Relaxed surfaces of NiCuGa3 (P3m1)

Miller indices refer to the conventional cell with roughly a = 4.1 Å, c = 5.0 Å. A slab's termination, or an adsorbate's site, needn't be the most stable one. Unless it was free, the lattice is the bulk crystal's, which may come from another functional.

A (11-20) slab (4 Cu, 12 Ga and 4 Ni atoms), relaxed in RPBE:
20
Lattice="4.9766 0 0 0 7.2899 0 0 0 20.4532" pbc="T T F"
Ga 1.744 2.514 6.918
Ga 0.238 7.273 6.906
Ga 3.133 4.897 6.971
Cu 4.251 2.407 7.063
Ni 0.62 4.875 7.161
Ga 3.061 1.216 9.068
Ga 0.167 3.606 9.149
Ga 1.749 6.06 9.145
Ni 0.582 1.157 9.22
Cu 4.213 6.089 9.233
Cu 4.213 2.444 11.22
Ni 0.582 4.802 11.233
Ga 1.749 2.415 11.308
Ga 0.167 7.251 11.304
Ga 3.061 4.861 11.385
Ni 0.62 1.23 13.292
Cu 4.251 6.052 13.39
Ga 3.133 1.252 13.482
Ga 0.238 3.628 13.547
Ga 1.744 6.159 13.535

A (11-20) slab with CO added as an adsorbate (1 C, 4 Cu, 12 Ga, 4 Ni and 1 O atoms), relaxed in RPBE with the first 10 atoms held:
22
Lattice="4.9766 0 0 0 7.2899 0 0 0 20.4532" pbc="T T F"
Ga 1.744 2.514 5.668
Ga 3.133 4.897 5.721
Ga 0.238 7.273 5.656
Cu 4.251 2.407 5.813
Ni 0.62 4.875 5.911
Ga 3.061 1.216 7.818
Ga 0.167 3.606 7.899
Ga 1.749 6.06 7.895
Ni 0.582 1.157 7.97
Cu 4.213 6.089 7.983
Ga 1.734 2.432 10.012
Ni 0.589 4.807 9.951
Cu 4.215 2.411 10.058
Ga 3.066 4.875 10.056
Ga 0.231 7.274 10.104
Ga 3.032 1.123 12.034
Cu 4.195 6.032 12.112
Ga 0.16 3.65 12.209
Ga 1.713 5.962 12.287
Ni 0.53 1.19 12.354
C 0.609 1.233 14.135
O 0.662 1.258 15.293

A (01-11) slab (3 Cu, 9 Ga and 3 Ni atoms), relaxed in RPBE with the first 8 atoms held:
15
Lattice="4.2088 0 0 -2.1044 6.1686 0 0 0 21.7947" pbc="T T F"
Ga 2.104 3.458 6.002
Cu 0 4.979 6.225
Ga 0 0.182 6.425
Ni 2.104 1.237 7.246
Ga 0 2.818 7.542
Ga 0 5.375 8.761
Cu 0 0.831 9.077
Ga 2.104 2.291 9.513
Ni 0 3.359 10.215
Ga 2.104 4.948 10.507
Ga 0 1.405 11.723
Cu 2.104 2.937 12.12
Ga 0 4.173 12.732
Ni 2.104 5.445 12.899
Ga 2.104 0.605 13.181

A (01-11) slab with CO added as an adsorbate (1 C, 6 Cu, 18 Ga, 6 Ni and 1 O atoms), relaxed in RPBE with the first 16 atoms held:
32
Lattice="2.1044 6.1686 0 -8.4176 0 0 0 0 21.7947" pbc="T T F"
Ga -6.313 3.458 6.002
Ga -2.104 3.458 6.002
Cu -4.209 4.979 6.225
Cu 0 4.979 6.225
Ga -4.209 0.182 6.425
Ga 0 0.182 6.425
Ni -6.313 1.237 7.246
Ni -2.104 1.237 7.246
Ga -4.209 2.818 7.542
Ga 0 2.818 7.542
Ga -4.209 5.375 8.761
Ga 0 5.375 8.761
Cu -4.209 0.831 9.077
Cu 0 0.831 9.077
Ga -6.313 2.291 9.513
Ga -2.104 2.291 9.513
Ni -4.215 3.379 10.213
Ni 0.003 3.354 10.222
Ga -2.098 4.94 10.483
Ga -6.308 5.009 10.61
Ga -4.208 1.412 11.663
Ga -0.006 1.393 11.763
Cu -2.102 2.949 12.118
Cu -6.32 2.97 12.087
Ga -4.188 4.233 12.679
Ga -0.016 4.244 12.665
Ni -2.107 5.487 12.873
Ga -6.251 0.673 13.215
Ga -2.182 0.668 13.234
Ni -6.312 5.497 13.205
C -6.313 5.345 14.988
O -6.311 5.22 16.141

A (01-11) slab with CO added as an adsorbate (1 C, 6 Cu, 18 Ga, 6 Ni and 1 O atoms), relaxed in RPBE with the first 16 atoms held:
32
Lattice="2.1044 6.1686 0 -8.4176 0 0 0 0 21.7947" pbc="T T F"
Ga -6.313 0.643 6.09
Ga -2.104 0.643 6.09
Ni -6.313 5.478 6.372
Ni -2.104 5.478 6.372
Ga -4.209 4.207 6.557
Ga 0 4.207 6.557
Cu -6.313 2.972 7.185
Cu -2.104 2.972 7.185
Ga -4.209 1.437 7.548
Ga 0 1.437 7.548
Ga -6.313 5.009 8.761
Ga -2.104 5.009 8.761
Ni -4.209 3.371 9.067
Ni 0 3.371 9.067
Ga -6.313 2.291 9.782
Ga -2.104 2.291 9.782
Cu -4.203 0.828 10.199
Cu -0.004 0.873 10.22
Ga -4.219 5.433 10.475
Ga 0.002 5.373 10.578
Ga -4.201 2.857 11.636
Ga -0.003 2.849 11.827
Ni -2.101 1.216 12.034
Ni -6.316 1.258 12.03
Ga -4.23 0.202 12.817
Ga 0.021 0.157 12.801
Cu -4.192 4.977 13.05
Ga -6.199 3.419 13.293
Ga -2.201 3.402 13.296
Cu -0.006 4.979 13.32
C -0.011 5.026 15.202
O -0.016 5.065 16.354
